Relaxed crystal structures

LiTaF6 (R-3), relaxed in r2SCAN+rVV10:
{"group": "R-3", "cell": {"a": 5.009, "c": 13.623}, "sites": [["Li", "3a", 0, 0, 0], ["Ta", "3b", 0, 0, 0.5], ["F", "18f", 0.007, 0.3756, 0.2477]]}

TaO2I (Cmcm), relaxed in r2SCAN+rVV10:
{"group": "Cmcm", "cell": {"a": 3.841, "b": 20.999, "c": 3.777}, "sites": [["Ta", "4c", 0, 0.0662, 0.25], ["O", "4c", 0, 0.9685, 0.25], ["O", "4c", 0, 0.5731, 0.25], ["I", "4c", 0, 0.8257, 0.25]]}

TaO2Cl (Cmcm), relaxed in r2SCAN+rVV10:
{"group": "Cmcm", "cell": {"a": 3.805, "b": 18.129, "c": 3.657}, "sites": [["Ta", "4c", 0, 0.0792, 0.25], ["O", "4c", 0, 0.9657, 0.25], ["O", "4c", 0, 0.5908, 0.25], ["Cl", "4c", 0, 0.8173, 0.25]]}

TaO2Cl (Cmcm), relaxed in r2SCAN+rVV10:
{"group": "Cmcm", "cell": {"a": 3.842, "b": 19.518, "c": 3.829}, "sites": [["Ta", "4c", 0, 0.0694, 0.25], ["O", "4c", 0, 0.9572, 0.25], ["O", "4c", 0, 0.5661, 0.25], ["Cl", "4c", 0, 0.1863, 0.25]]}

TaO2Cl (P21/m), relaxed in r2SCAN+rVV10:
{"group": "P2_1/m", "cell": {"a": 3.863, "b": 3.827, "c": 9.914, "beta": 101}, "sites": [["Ta", "2e", 0.101, 0.25, 0.1384], ["O", "2e", 0.5764, 0.25, 0.1325], ["O", "2e", 0.9544, 0.25, 0.9145], ["Cl", "2e", 0.1866, 0.25, 0.3727]]}

TaO2F (Cmcm), relaxed in r2SCAN+rVV10:
{"group": "Cmcm", "cell": {"a": 3.842, "b": 13.474, "c": 3.847}, "sites": [["Ta", "4c", 0, 0.0997, 0.25], ["O", "4c", 0, 0.9381, 0.25], ["O", "4c", 0, 0.5959, 0.25], ["F", "4c", 0, 0.238, 0.25]]}

TaO2Cl (Imm2), relaxed in r2SCAN+rVV10:
{"group": "Imm2", "cell": {"a": 3.831, "b": 3.688, "c": 19.056}, "sites": [["Ta", "2a", 0, 0, 0.0739], ["Ta", "2b", 0, 0.5, 0.9239], ["O", "2b", 0, 0.5, 0.574], ["O", "2b", 0, 0.5, 0.0381], ["O", "2a", 0, 0, 0.9636], ["O", "2a", 0, 0, 0.4149], ["Cl", "2a", 0, 0, 0.1945], ["Cl", "2a", 0, 0, 0.8243]]}

TaNbO4Cl2 (P21/m), relaxed in r2SCAN+rVV10:
{"group": "P2_1/m", "cell": {"a": 7.612, "b": 3.655, "c": 9.269, "beta": 101.68}, "sites": [["Ta", "2e", 0.036, 0.25, 0.1583], ["Nb", "2e", 0.5361, 0.25, 0.1588], ["O", "2e", 0.976, 0.25, 0.9315], ["O", "2e", 0.4752, 0.25, 0.931], ["O", "2e", 0.297, 0.25, 0.1821], ["O", "2e", 0.7967, 0.25, 0.1823], ["Cl", "2e", 0.9079, 0.25, 0.6352], ["Cl", "2e", 0.408, 0.25, 0.6335]]}

TaO2Br (Cmcm), relaxed in r2SCAN+rVV10:
{"group": "Cmcm", "cell": {"a": 3.818, "b": 19.376, "c": 3.698}, "sites": [["Ta", "4c", 0, 0.0733, 0.25], ["O", "4c", 0, 0.967, 0.25], ["O", "4c", 0, 0.5825, 0.25], ["Br", "4c", 0, 0.821, 0.25]]}

Ta2O4ICl (C2/m), relaxed in r2SCAN+rVV10:
{"group": "C2/m", "cell": {"a": 20.239, "b": 3.825, "c": 7.403, "beta": 92.74}, "sites": [["Ta", "4i", 0.0708, 0, 0.8874], ["Ta", "4i", 0.0695, 0, 0.3816], ["O", "4i", 0.9697, 0, 0.8703], ["O", "4i", 0.9667, 0, 0.3714], ["O", "4i", 0.5788, 0, 0.8888], ["O", "4i", 0.5784, 0, 0.3803], ["I", "4i", 0.1832, 0, 0.6486], ["Cl", "4i", 0.1632, 0, 0.1444]]}

TaO2Cl (P4/mmm), relaxed in r2SCAN+rVV10:
{"group": "P4/mmm", "cell": {"a": 9.144, "c": 3.798}, "sites": [["Ta", "4l", 0.2916, 0, 0], ["O", "4j", 0.1556, 0.1556, 0], ["O", "4m", 0.3189, 0, 0.5], ["Cl", "4n", 0.1867, 0.5, 0]]}

TaO2Cl (Cmmm), relaxed in r2SCAN+rVV10:
{"group": "Cmmm", "cell": {"a": 13.164, "b": 12.677, "c": 3.798}, "sites": [["Ta", "8p", 0.1426, 0.1491, 0], ["O", "4g", 0.1456, 0, 0], ["O", "4i", 0, 0.1659, 0], ["O", "8q", 0.1568, 0.1621, 0.5], ["Cl", "8p", 0.3371, 0.1505, 0]]}
